Relaxed crystal structures

Sr2PbLaI3 (P4/mmm), relaxed in r2SCAN+rVV10:
{"group": "P4/mmm", "cell": {"a": 6.638, "c": 6.547}, "sites": [["Pb", "1a", 0, 0, 0], ["La", "1b", 0, 0, 0.5], ["Sr", "2f", 0, 0.5, 0], ["I", "1c", 0.5, 0.5, 0], ["I", "2e", 0, 0.5, 0.5]]}

SrLa2Sn2As4 (P-3m1), relaxed in r2SCAN+rVV10:
{"group": "P-3m1", "cell": {"a": 4.319, "c": 15.952}, "sites": [["Sr", "1a", 0, 0, 0], ["As", "2d", "1/3", "2/3", 0.1229], ["La", "2d", "2/3", "1/3", 0.2219], ["As", "2c", 0, 0, 0.347], ["Sn", "2d", "1/3", "2/3", 0.4306]]}

SrLa2Pb2As4 (P-3m1), relaxed in r2SCAN+rVV10:
{"group": "P-3m1", "cell": {"a": 4.359, "c": 16.375}, "sites": [["Sr", "1a", 0, 0, 0], ["As", "2d", "1/3", "2/3", 0.1192], ["La", "2d", "2/3", "1/3", 0.2147], ["As", "2c", 0, 0, 0.3335], ["Pb", "2d", "1/3", "2/3", 0.4199]]}

SrLaSn2As (P21/m), relaxed in r2SCAN+rVV10:
{"group": "P2_1/m", "cell": {"a": 7.822, "b": 4.512, "c": 9.217, "beta": 106.55}, "sites": [["As", "2e", 0.265, 0.25, -0.0073], ["La", "2e", 0.6468, 0.25, 0.1929], ["Sr", "2e", 0.1458, 0.75, 0.1853], ["Sn", "2e", 0.0609, 0.25, 0.4302], ["Sn", "2e", 0.5593, 0.75, 0.4304]]}

SrLaIn2As3 (P21/m), relaxed in r2SCAN+rVV10:
{"group": "P2_1/m", "cell": {"a": 7.436, "b": 4.296, "c": 12.549, "beta": 89.89}, "sites": [["As", "2e", 0.2353, 0.25, -0.0042], ["La", "2e", 0.9174, 0.25, 0.1408], ["Sr", "2e", 0.4167, 0.75, 0.1393], ["As", "2e", 0.5855, 0.25, 0.2983], ["As", "2e", 0.0836, 0.75, 0.2979], ["In", "2e", 0.2521, 0.25, 0.3893], ["In", "2e", 0.7497, 0.75, 0.3894]]}

SrLaTl2As3 (P21/m), relaxed in r2SCAN+rVV10:
{"group": "P2_1/m", "cell": {"a": 7.56, "b": 4.368, "c": 12.57, "beta": 89.95}, "sites": [["As", "2e", 0.2343, 0.25, -0.0046], ["La", "2e", 0.9178, 0.25, 0.1395], ["Sr", "2e", 0.4161, 0.75, 0.1364], ["As", "2e", 0.5845, 0.25, 0.2924], ["As", "2e", 0.082, 0.75, 0.2916], ["Tl", "2e", 0.2511, 0.25, 0.3874], ["Tl", "2e", 0.7488, 0.75, 0.3866]]}

SrLaAuPb (F-43m), relaxed in r2SCAN+rVV10:
{"group": "F-43m", "cell": {"a": 7.812}, "sites": [["Au", "4a", 0, 0, 0], ["Pb", "4b", 0.5, 0.5, 0.5], ["Sr", "4c", 0.25, 0.25, 0.25], ["La", "4d", 0.75, 0.75, 0.75]]}

SrLaHg2As3 (P21/m), relaxed in r2SCAN+rVV10:
{"group": "P2_1/m", "cell": {"a": 7.736, "b": 4.464, "c": 11.173, "beta": 103.63}, "sites": [["As", "2e", 0.2647, 0.25, -0.0055], ["La", "2e", 0.6358, 0.25, 0.1586], ["Sr", "2e", 0.1364, 0.75, 0.1542], ["As", "2e", 0.0267, 0.25, 0.3288], ["As", "2e", 0.5305, 0.75, 0.3308], ["Hg", "2e", 0.3819, 0.25, 0.3969], ["Hg", "2e", 0.8872, 0.75, 0.3981]]}
